Relaxed structures from a DFT study of a Si dangling bond (backed by three Si) near the interface of SiO2 on Si(001)

They can include metastable forms and reference structures, such as a clean host or a free molecule. Learned potentials proposed many of the starting structures, and made any amorphous part.

A reaction's end (H6O86Si166), relaxed in r2SCAN:
258
Lattice="12.1738 0 0 0 12.1738 0 -0.3008 0.1299 29.8115" pbc="T T T"
O 0.978 8.315 0.016
H 2.391 4.742 0.106
O 5.968 6.066 0.113
Si 9.385 11.247 0.103
O 3.83 1.424 0.197
Si 2.453 8.971 0.41
Si 12.109 3.976 0.473
O 10.448 10.102 0.495
Si 2.272 0.965 0.555
Si 7.138 10.568 0.624
Si 5.321 1.917 0.689
Si 7.497 6.613 0.675
Si 11.743 7.656 0.673
Si 9.74 3.335 0.829
Si 4.553 5.594 0.799
O 9.88 0.332 0.968
Si 2.332 11.005 1.684
Si 6.141 0.081 1.926
Si 1.102 2.5 1.93
Si 3.51 7.385 1.868
Si 7.226 8.59 1.928
Si 10.928 9.432 1.936
Si 8.485 4.948 1.999
Si 12.125 5.797 1.95
Si 4.851 3.7 2.108
Si 9.714 1.438 2.171
Si 4.194 11.563 3.145
Si 0.531 10.423 3.174
Si 2.913 3.13 3.322
Si 1.742 6.63 3.263
Si 5.36 8.014 3.255
Si 9.057 9.098 3.338
Si 7.855 0.716 3.406
Si 11.617 1.78 3.433
Si 6.706 4.295 3.396
Si 10.284 5.569 3.381
Si 1.136 8.551 4.546
Si 3.563 1.219 4.566
Si 6.021 6.173 4.643
Si 4.768 9.812 4.635
Si 10.893 3.677 4.675
Si 2.382 4.919 4.725
Si 8.459 10.98 4.657
Si -0.04 12.115 4.725
Si 7.229 2.483 4.782
Si 9.664 7.343 4.762
Si 1.79 0.61 6.018
Si 5.352 1.837 6.016
Si 0.53 4.304 6.042
Si 4.22 5.529 6.037
Si 11.531 7.974 6.022
Si 2.943 9.156 5.974
Si 6.615 10.38 6.008
Si 10.274 11.556 6.049
Si 9.088 3.077 6.073
Si 7.819 6.743 6.067
Si 9.68 1.231 7.396
Si 1.154 2.457 7.368
Si 4.791 3.677 7.381
Si 8.443 4.903 7.413
Si -0.062 6.135 7.389
Si 3.583 7.355 7.378
Si 7.214 8.567 7.41
Si 10.887 9.757 7.422
Si 2.369 10.968 7.382
Si 5.999 12.2 7.38
Si 7.835 0.64 8.736
Si 11.504 1.859 8.743
Si 2.967 3.081 8.739
Si 1.764 6.726 8.745
Si 4.183 11.576 8.749
Si 6.612 4.274 8.759
Si 10.281 5.523 8.75
Si 5.399 7.945 8.77
Si 9.051 9.145 8.776
Si 0.54 10.395 8.759
Si -0.068 0.054 10.119
Si 3.569 1.248 10.093
Si 7.239 2.459 10.117
Si 10.904 3.693 10.108
Si 2.38 4.901 10.113
Si 5.995 6.095 10.133
Si 9.643 7.304 10.138
Si 1.131 8.548 10.093
Si 4.791 9.769 10.121
Si 8.441 10.997 10.104
Si 2.953 9.138 11.447
Si 1.752 0.662 11.483
Si 5.398 1.846 11.45
Si 9.068 3.104 11.47
Si 0.573 4.279 11.474
Si 4.176 5.497 11.522
Si 7.82 6.679 11.512
Si 11.485 7.926 11.46
Si 6.616 10.397 11.467
Si 10.264 11.626 11.459
Si 9.682 1.296 12.825
Si -0.031 6.102 12.815
Si 7.19 8.548 12.795
Si 10.835 9.766 12.772
Si 2.336 10.962 12.772
Si 5.998 12.223 12.835
Si 1.19 2.484 12.893
Si 4.811 3.639 12.854
Si 8.447 4.865 12.924
Si 3.536 7.347 12.86
Si 8.992 9.198 14.126
Si 0.503 10.323 14.094
Si 4.142 11.549 14.14
Si 7.831 0.748 14.168
Si 11.499 1.901 14.213
Si 10.356 5.514 14.193
Si 5.375 7.978 14.176
Si 3.054 3.009 14.29
Si 6.58 4.227 14.289
Si 1.74 6.696 14.257
Si 9.718 7.403 15.447
Si 8.368 11.066 15.446
Si -0.098 12.152 15.422
Si 5.976 6.164 15.506
Si 3.59 1.099 15.636
Si 10.922 3.709 15.638
Si 2.505 4.886 15.607
Si 1.052 8.546 15.567
Si 4.77 9.779 15.564
Si 7.154 2.394 15.758
Si 7.942 6.592 16.669
Si 10.281 11.443 16.727
Si 1.774 0.099 16.815
Si 2.827 9.348 16.839
Si 6.438 10.926 16.787
Si 8.894 3.555 16.898
Si 0.679 4.319 16.927
Si 11.251 8.468 16.893
Si 5.54 1.051 17.006
Si 4.301 5.566 17.031
O 8.3 5.067 17.151
O 10.735 9.964 17.268
O 2.322 10.82 17.343
O 0.393 5.784 17.585
H 4.793 4.341 17.732
H 10.038 0.159 17.894
O 7.838 7.621 17.934
O 1.255 0.767 18.208
O 1.03 3.359 18.205
O 3.055 8.415 18.186
O 6.875 10.157 18.186
O 9.246 3.107 18.438
O 11.351 7.851 18.405
Si 4.13 7.288 18.675
Si 11.72 6.349 18.837
Si 7.011 8.675 18.829
O 10.382 5.476 19.006
O 5.521 8.07 18.983
Si 1.576 2.096 19.051
Si 4.607 1.36 19.204
O 3.188 2.192 19.242
Si 9.675 4.156 19.606
O 4.345 12.034 19.814
O 5.607 2.168 20.197
O 0.455 6.333 20.154
O 3.707 6.701 20.16
O 7.801 8.822 20.228
O 8.398 4.648 20.438
O 0.78 1.978 20.458
O 10.759 3.427 20.521
H 2.15 11.011 20.582
O 6.065 5.727 20.811
O 10.576 0.878 21.14
O 7.982 1.474 21.061
H 2.417 7.987 21.11
O 8.702 11.15 21.148
Si 3.471 11.412 21.057
Si 11.532 2.197 21.193
Si 4.703 6.359 21.416
Si 6.542 2.046 21.51
Si 7.271 4.934 21.533
Si 8.115 9.698 21.549
Si 9.093 0.454 21.649
Si 0.567 6.919 21.65
O 4.225 10.138 21.713
O 1.732 8.028 21.784
O 6.732 3.527 22.135
O 11.34 7.6 22.059
O 3.33 0.396 22.188
O 5.057 7.716 22.207
O 4.035 5.256 22.391
O 6.735 9.815 22.376
O 9.215 9.01 22.489
O 5.844 1.099 22.635
O 0.832 5.628 22.597
Si 5.236 9.269 22.615
O 11.78 2.64 22.731
O 7.78 5.849 22.771
Si 4.321 1.154 23.209
O 3.875 2.704 23.232
O 9.969 4.566 23.197
Si 10.405 8.218 23.207
O 9 0.573 23.264
Si 3.884 4.25 23.649
Si 11.003 3.51 23.853
Si 8.961 5.648 23.86
O 9.75 7.032 24.106
Si 1.076 5.324 24.155
O 11.289 9.15 24.2
O 4.951 9.406 24.213
O 11.275 0.224 24.435
O 2.477 4.568 24.378
Si 9.835 0.942 24.588
O 4.234 0.427 24.662
O -0.084 4.339 24.721
O 10.11 2.525 24.767
O 5.033 4.49 24.776
O 1.092 6.727 24.944
O 1.678 11.975 24.933
O 4.765 7.028 25.196
O 8.398 5.106 25.264
Si 5.408 8.492 25.473
O 7.034 8.484 25.612
Si 0.201 12.137 25.576
Si 3.068 12.258 25.732
Si 11.148 9.38 25.806
O 9.055 0.441 25.887
Si 4.971 5.613 25.939
O 9.555 9.431 26.046
O -0.265 10.74 26.28
Si 1.084 7.406 26.407
O 2.239 8.531 26.481
O 0.288 1.28 26.553
O 11.829 8.137 26.614
Si 8.054 9.266 26.611
O 2.888 1.379 26.696
O 3.289 10.998 26.713
Si 7.789 5.075 26.753
O 6.328 5.772 26.78
O 7.44 10.754 26.81
O 4.798 8.971 26.898
O 3.773 5.241 26.971
O 7.473 3.556 27.185
Si 8.284 12.086 27.184
Si 3.3 9.48 27.252
Si 1.532 1.886 27.433
O 1.718 3.52 27.511
O 1.361 6.191 27.472
Si 2.387 4.97 27.717
O 7.307 1.04 27.786
O 8.779 5.88 27.752
O 8.186 8.471 28.009
O 9.342 11.683 28.338
Si 7.341 2.528 28.421
Si 8.762 7.157 28.786
O 2.997 9.38 28.837
O 1.292 1.21 28.878
H 6.043 10.479 29.197
O 5.942 2.628 29.259
O 8.63 2.831 29.33
O 10.274 7.442 29.343
O 2.891 5.097 29.368

A reaction's end (H6O86Si166), relaxed in HSE06:
258
Lattice="12.1738 0 0 0 12.1738 0 -0.3008 0.1299 29.8115" pbc="T T T"
O 0.972 8.332 0.035
O 5.984 6.083 0.133
Si 9.372 11.264 0.134
O 3.825 1.379 0.254
Si 2.466 8.956 0.421
O 10.436 10.117 0.516
Si 2.273 0.925 0.57
Si 4.494 5.561 0.65
Si 5.303 1.918 0.722
Si 7.47 6.627 0.698
Si 11.73 7.687 0.657
Si 7.132 10.573 0.657
Si 11.914 3.915 0.769
Si 9.568 3.299 0.929
O 9.87 0.332 1.023
Si 2.332 10.983 1.706
Si 3.525 7.345 1.838
Si 10.917 9.441 1.949
Si 6.124 0.08 1.952
Si 1.123 2.437 1.975
Si 12.106 5.879 2.008
Si 7.213 8.596 1.958
Si 4.829 3.742 2.08
Si 8.421 4.979 2.064
Si 9.664 1.404 2.242
Si 0.526 10.419 3.188
Si 4.182 11.561 3.166
Si 2.929 3.147 3.33
Si 1.774 6.646 3.276
Si 5.33 8.014 3.256
Si 6.646 4.289 3.427
Si 10.255 5.563 3.41
Si 9.048 9.097 3.353
Si 7.811 0.692 3.458
Si 11.589 1.783 3.466
Si 3.551 1.224 4.574
Si 1.133 8.552 4.56
Si 4.757 9.806 4.646
Si 10.882 3.681 4.705
Si 2.371 4.922 4.735
Si 5.996 6.184 4.654
Si 8.447 10.964 4.688
Si -0.044 12.111 4.74
Si 7.208 2.487 4.804
Si 9.658 7.349 4.781
Si 1.786 0.614 6.028
Si 5.334 1.838 6.031
Si 11.529 7.976 6.033
Si 2.935 9.159 5.987
Si 6.599 10.371 6.024
Si 9.069 3.078 6.088
Si 0.525 4.309 6.055
Si 4.206 5.534 6.05
Si 7.803 6.74 6.071
Si 10.265 11.559 6.061
Si 9.671 1.233 7.405
Si 1.145 2.458 7.374
Si 4.778 3.68 7.388
Si 8.431 4.907 7.42
Si -0.07 6.138 7.398
Si 3.57 7.357 7.388
Si 7.207 8.562 7.419
Si 10.882 9.759 7.429
Si 2.36 10.97 7.389
Si 5.987 12.198 7.386
Si 7.824 0.642 8.737
Si 11.496 1.862 8.746
Si 2.958 3.081 8.743
Si 6.602 4.275 8.761
Si 10.272 5.525 8.752
Si 1.755 6.728 8.752
Si 5.39 7.941 8.774
Si 9.044 9.147 8.777
Si 0.533 10.399 8.763
Si 4.174 11.577 8.752
Si -0.075 0.059 10.118
Si 3.562 1.249 10.093
Si 7.233 2.462 10.114
Si 10.898 3.696 10.106
Si 2.373 4.901 10.112
Si 5.987 6.094 10.133
Si 9.637 7.306 10.136
Si 1.123 8.551 10.093
Si 4.785 9.769 10.117
Si 8.435 11.001 10.1
Si 5.391 1.849 11.443
Si 2.947 9.14 11.439
Si 1.745 0.665 11.48
Si 9.062 3.105 11.463
Si 0.567 4.278 11.47
Si 4.169 5.496 11.517
Si 7.815 6.678 11.506
Si 11.478 7.928 11.454
Si 6.61 10.4 11.458
Si 10.258 11.631 11.453
Si 9.678 1.301 12.817
Si 4.804 3.64 12.845
Si -0.035 6.103 12.803
Si 3.53 7.348 12.846
Si 7.186 8.551 12.778
Si 10.831 9.77 12.76
Si 2.33 10.963 12.761
Si 5.996 12.227 12.822
Si 1.185 2.486 12.889
Si 8.443 4.863 12.915
Si 8.988 9.202 14.105
Si 0.499 10.325 14.081
Si 4.139 11.556 14.118
Si 7.827 0.752 14.155
Si 11.494 1.904 14.206
Si 10.354 5.51 14.177
Si 1.735 6.697 14.24
Si 5.372 7.981 14.152
Si 3.049 3.014 14.282
Si 6.575 4.224 14.274
Si 9.718 7.405 15.416
Si 8.37 11.068 15.424
Si -0.101 12.152 15.408
Si 5.974 6.167 15.477
Si 1.052 8.545 15.547
Si 4.772 9.787 15.53
Si 3.589 1.099 15.616
Si 10.922 3.713 15.629
Si 2.502 4.896 15.594
Si 7.143 2.392 15.744
Si 7.942 6.598 16.634
Si 10.281 11.432 16.71
Si 1.776 0.098 16.794
Si 2.835 9.353 16.804
Si 6.438 10.928 16.756
Si 8.883 3.56 16.876
Si 0.683 4.319 16.921
Si 11.25 8.457 16.869
Si 5.531 1.04 16.991
Si 4.307 5.574 17.003
O 8.29 5.071 17.106
O 10.737 9.951 17.234
O 2.326 10.819 17.304
O 0.399 5.766 17.606
H 4.795 4.348 17.702
H 10.037 0.138 17.883
O 7.848 7.633 17.89
O 3.083 8.42 18.142
O 6.877 10.159 18.15
O 1.267 0.757 18.192
O 1.054 3.335 18.169
O 9.213 3.113 18.417
O 11.34 7.834 18.374
Si 4.153 7.3 18.642
Si 11.7 6.341 18.834
Si 7.032 8.682 18.797
Si 1.586 2.084 19.035
O 10.363 5.465 18.98
O 5.546 8.07 18.951
Si 4.602 1.326 19.204
O 3.196 2.178 19.233
Si 9.662 4.148 19.588
O 4.311 12.012 19.816
O 3.728 6.718 20.121
O 5.628 2.106 20.186
O 0.394 6.331 20.174
O 7.837 8.833 20.184
O 0.78 1.976 20.435
O 8.405 4.64 20.445
O 10.755 3.403 20.475
H 2.123 11.002 20.618
O 6.082 5.735 20.802
O 10.588 0.87 21.139
O 7.998 1.461 21.097
H 2.408 7.941 21.06
O 8.719 11.146 21.137
Si 3.456 11.391 21.073
Si 11.533 2.194 21.172
Si 4.708 6.359 21.383
Si 6.546 2.019 21.512
Si 7.269 4.921 21.53
Si 8.12 9.696 21.521
Si 9.113 0.437 21.662
Si 0.534 6.958 21.65
O 1.71 8.057 21.711
O 4.209 10.109 21.707
O 6.714 3.513 22.102
O 11.326 7.669 22.058
O 3.346 0.358 22.218
O 5.044 7.701 22.203
O 4.009 5.235 22.302
O 6.721 9.805 22.307
O 9.19 9.022 22.502
O 5.855 1.08 22.645
O 0.792 5.701 22.632
Si 5.236 9.255 22.598
O 11.773 2.656 22.703
O 7.77 5.814 22.782
Si 4.333 1.142 23.22
O 3.898 2.689 23.179
O 9.97 4.571 23.207
Si 10.384 8.238 23.221
O 9.044 0.528 23.277
Si 3.88 4.24 23.571
Si 11.008 3.511 23.842
Si 8.955 5.642 23.869
O 9.731 7.034 24.092
Si 1.083 5.318 24.163
O 11.264 9.152 24.231
O 5.001 9.419 24.198
O 2.463 4.518 24.274
O 11.307 0.243 24.484
Si 9.857 0.937 24.602
O 4.241 0.463 24.694
O 10.111 2.523 24.747
O -0.079 4.327 24.713
O 5.046 4.528 24.661
O 1.149 6.669 25.027
O 1.699 11.999 24.981
O 4.805 7.057 25.162
O 8.407 5.112 25.283
Si 5.437 8.51 25.47
O 7.059 8.504 25.636
Si 0.226 12.154 25.628
Si 11.178 9.371 25.841
Si 3.088 12.282 25.774
O 9.072 0.455 25.906
Si 4.949 5.612 25.859
O 9.591 9.414 26.124
O -0.243 10.742 26.304
Si 1.128 7.372 26.476
O 2.264 8.522 26.514
O 0.323 1.303 26.599
O 11.874 8.129 26.631
Si 8.076 9.27 26.645
O 6.285 5.728 26.743
O 3.306 11.009 26.739
O 2.914 1.394 26.75
Si 7.758 5.075 26.755
O 3.687 5.219 26.767
O 7.473 10.762 26.834
O 4.813 8.988 26.889
O 7.472 3.558 27.211
Si 8.295 12.104 27.199
Si 3.318 9.485 27.267
Si 1.565 1.924 27.482
O 1.756 3.544 27.639
O 1.401 6.2 27.58
O 7.295 1.046 27.776
Si 2.49 5 27.816
O 8.725 5.889 27.772
O 8.168 8.48 28.049
Si 7.298 2.522 28.428
O 9.333 11.733 28.38
Si 8.739 7.159 28.81
O 1.288 1.214 28.911
O 3.01 9.392 28.855
H -0.164 4.279 29.171
H 6.041 10.487 29.229
O 5.904 2.596 29.265
O 3.175 5.173 29.275
O 10.264 7.429 29.349
O 8.562 2.821 29.38

A reaction's end (H6O86Si166), relaxed in HSE06:
258
Lattice="12.1738 0 0 0 12.1738 0 -0.3008 0.1299 29.8115" pbc="T T T"
O 0.989 8.325 0.035
Si 9.382 11.286 0.133
O 3.834 1.415 0.246
O 6.014 6.098 0.153
Si 12.066 4.072 0.414
Si 2.47 8.974 0.461
O 10.462 10.163 0.529
Si 2.281 0.963 0.606
Si 5.316 1.934 0.732
Si 4.542 5.566 0.696
Si 7.501 6.639 0.737
Si 11.736 7.696 0.702
Si 7.146 10.59 0.669
Si 9.723 3.384 0.843
O 9.858 0.39 0.97
Si 2.345 11.012 1.734
Si 1.103 2.577 1.872
Si 3.533 7.351 1.855
Si 6.144 0.102 1.96
Si 8.483 4.972 2.047
Si 12.122 5.835 1.973
Si 7.232 8.618 1.971
Si 10.934 9.474 1.958
Si 4.859 3.745 2.112
Si 9.71 1.486 2.18
Si 0.542 10.439 3.205
Si 4.204 11.578 3.179
Si 2.915 3.164 3.3
Si 1.76 6.65 3.264
Si 5.348 8.027 3.263
Si 7.863 0.745 3.425
Si 11.636 1.834 3.404
Si 6.699 4.306 3.42
Si 10.29 5.588 3.405
Si 9.068 9.125 3.362
Si 3.557 1.252 4.561
Si 1.148 8.561 4.558
Si 10.904 3.697 4.685
Si 2.386 4.935 4.725
Si 6.024 6.194 4.651
Si 4.776 9.821 4.652
Si 8.471 11.009 4.671
Si -0.03 12.165 4.713
Si 7.234 2.505 4.802
Si 9.677 7.366 4.778
Si 1.798 0.635 6.019
Si 5.348 1.858 6.016
Si 0.54 4.323 6.046
Si 4.224 5.546 6.038
Si 11.544 7.993 6.033
Si 2.949 9.172 5.985
Si 6.624 10.399 6.014
Si 10.29 11.593 6.046
Si 9.097 3.097 6.08
Si 7.824 6.761 6.07
Si 5.999 0.046 7.377
Si 9.688 1.254 7.402
Si 1.161 2.476 7.37
Si 4.795 3.696 7.381
Si 8.451 4.923 7.414
Si -0.054 6.151 7.393
Si 3.588 7.368 7.381
Si 7.225 8.586 7.412
Si 10.899 9.785 7.416
Si 2.372 10.988 7.38
Si 7.837 0.659 8.731
Si 11.512 1.877 8.744
Si 2.974 3.096 8.738
Si 10.289 5.54 8.749
Si 1.771 6.741 8.746
Si 4.187 11.592 8.744
Si 6.619 4.29 8.754
Si 5.407 7.959 8.766
Si 9.063 9.167 8.769
Si 0.547 10.416 8.758
Si -0.062 0.072 10.116
Si 3.575 1.262 10.088
Si 7.245 2.476 10.111
Si 10.911 3.709 10.105
Si 2.386 4.913 10.108
Si 6.002 6.109 10.126
Si 9.652 7.323 10.129
Si 1.136 8.565 10.085
Si 4.797 9.784 10.112
Si 8.447 11.017 10.096
Si 5.404 1.859 11.441
Si 11.492 7.941 11.45
Si 2.959 9.151 11.434
Si 1.758 0.676 11.477
Si 9.074 3.116 11.462
Si 0.581 4.29 11.467
Si 4.183 5.508 11.511
Si 7.829 6.692 11.5
Si 6.622 10.412 11.455
Si 10.27 11.643 11.45
Si 6.006 0.062 12.822
Si 9.688 1.31 12.817
Si 4.813 3.65 12.841
Si -0.024 6.115 12.8
Si 3.541 7.359 12.842
Si 7.198 8.561 12.776
Si 10.842 9.78 12.758
Si 2.34 10.973 12.758
Si 1.196 2.496 12.887
Si 8.454 4.876 12.912
Si 5.383 7.988 14.149
Si 8.999 9.21 14.106
Si 0.51 10.332 14.079
Si 4.148 11.563 14.118
Si 7.837 0.756 14.157
Si 11.505 1.91 14.204
Si 10.365 5.521 14.175
Si 1.746 6.706 14.238
Si 3.058 3.023 14.281
Si 6.583 4.232 14.27
Si 9.727 7.413 15.42
Si 8.379 11.072 15.43
Si -0.094 12.157 15.408
Si 5.979 6.172 15.475
Si 1.061 8.552 15.548
Si 4.78 9.792 15.529
Si 3.592 1.105 15.617
Si 10.93 3.721 15.625
Si 2.506 4.903 15.595
Si 7.151 2.399 15.74
Si 7.947 6.601 16.63
Si 10.293 11.434 16.714
Si 1.78 0.1 16.797
Si 2.844 9.356 16.806
Si 6.444 10.928 16.761
Si 8.892 3.566 16.87
Si 0.688 4.319 16.922
Si 11.262 8.461 16.875
Si 5.538 1.043 16.985
Si 4.312 5.578 17.004
O 8.303 5.077 17.11
O 10.75 9.955 17.246
O 2.337 10.823 17.309
O 0.405 5.758 17.628
H 4.8 4.352 17.703
H 10.052 0.141 17.887
O 7.842 7.63 17.892
O 3.089 8.425 18.148
O 1.265 0.748 18.201
O 1.059 3.329 18.167
O 6.87 10.153 18.159
O 9.223 3.119 18.413
O 11.357 7.837 18.384
Si 4.149 7.296 18.65
Si 11.705 6.342 18.846
Si 7.026 8.674 18.8
Si 1.583 2.079 19.037
O 10.361 5.478 19.005
O 5.544 8.06 18.975
Si 4.602 1.321 19.193
O 3.192 2.166 19.245
Si 9.653 4.154 19.588
O 4.321 11.999 19.802
O 3.708 6.716 20.132
O 5.621 2.1 20.186
O 0.396 6.328 20.195
O 7.837 8.815 20.189
O 0.769 1.985 20.438
O 8.385 4.636 20.437
O 10.735 3.407 20.489
H 2.123 10.99 20.585
O 6.048 5.708 20.804
Si 3.453 11.38 21.046
O 10.582 0.862 21.131
O 7.995 1.453 21.086
H 2.378 7.966 21.088
O 8.716 11.133 21.118
Si 11.518 2.193 21.169
Si 4.687 6.35 21.391
Si 6.542 2.006 21.506
Si 7.248 4.907 21.522
Si 8.108 9.692 21.516
Si 9.107 0.424 21.645
Si 0.509 6.962 21.666
O 4.187 10.098 21.705
O 1.698 8.044 21.762
O 11.292 7.676 22.043
O 6.711 3.496 22.108
O 3.335 0.353 22.187
O 5.037 7.693 22.208
O 3.991 5.234 22.333
O 6.704 9.81 22.292
O 9.164 9.032 22.527
O 5.856 1.052 22.632
Si 5.225 9.251 22.59
O 11.741 2.646 22.708
O 0.735 5.727 22.689
O 7.739 5.814 22.771
Si 4.332 1.109 23.199
O 3.914 2.662 23.183
O 9.912 4.543 23.236
Si 10.354 8.223 23.218
O 9.029 0.499 23.261
Si 3.852 4.209 23.575
Si 10.955 3.479 23.849
Si 8.904 5.636 23.875
O 9.71 7.015 24.086
O 2.408 4.436 24.246
Si 1.041 5.252 24.182
O 11.26 9.1 24.245
O 5 9.423 24.196
O 11.273 0.202 24.494
Si 9.822 0.898 24.599
O 4.228 0.395 24.658
O -0.133 4.287 24.735
O 4.968 4.503 24.717
O 10.073 2.483 24.753
O 1.672 11.968 24.926
O 1.15 6.545 25.145
O 4.813 7.057 25.12
O 8.318 5.15 25.289
Si 5.437 8.508 25.461
O 7.054 8.499 25.649
Si 0.215 12.115 25.612
Si 3.068 12.198 25.723
Si 11.143 9.354 25.843
O 9.029 0.417 25.891
Si 4.898 5.637 25.863
O 9.565 9.421 26.119
O -0.227 10.693 26.295
Si 1.055 7.335 26.516
O 0.336 1.246 26.598
O 3.231 10.887 26.648
O 2.928 1.281 26.739
O 3.549 5.369 26.732
O 11.822 8.089 26.652
O 2.266 8.347 26.678
Si 8.054 9.278 26.668
Si 7.702 5.097 26.777
O 6.201 5.714 26.792
O 7.435 10.763 26.846
O 4.801 8.938 26.892
O 7.443 3.572 27.207
Si 8.274 12.1 27.212
Si 3.318 9.425 27.31
Si 1.593 1.811 27.491
O 1.848 3.443 27.62
O 1.226 6.038 27.71
O 7.31 1.065 27.797
O 8.681 5.926 27.767
Si 2.557 4.864 27.872
O 8.171 8.5 28.069
H 0.476 5.728 28.315
Si 7.321 2.547 28.447
O 9.333 11.705 28.361
Si 8.744 7.178 28.837
O 1.317 1.127 28.916
O 3.031 9.418 28.892
H 6.053 10.502 29.241
O 5.923 2.618 29.278
O 3.245 5.141 29.279
O 10.283 7.452 29.347
O 8.598 2.879 29.354
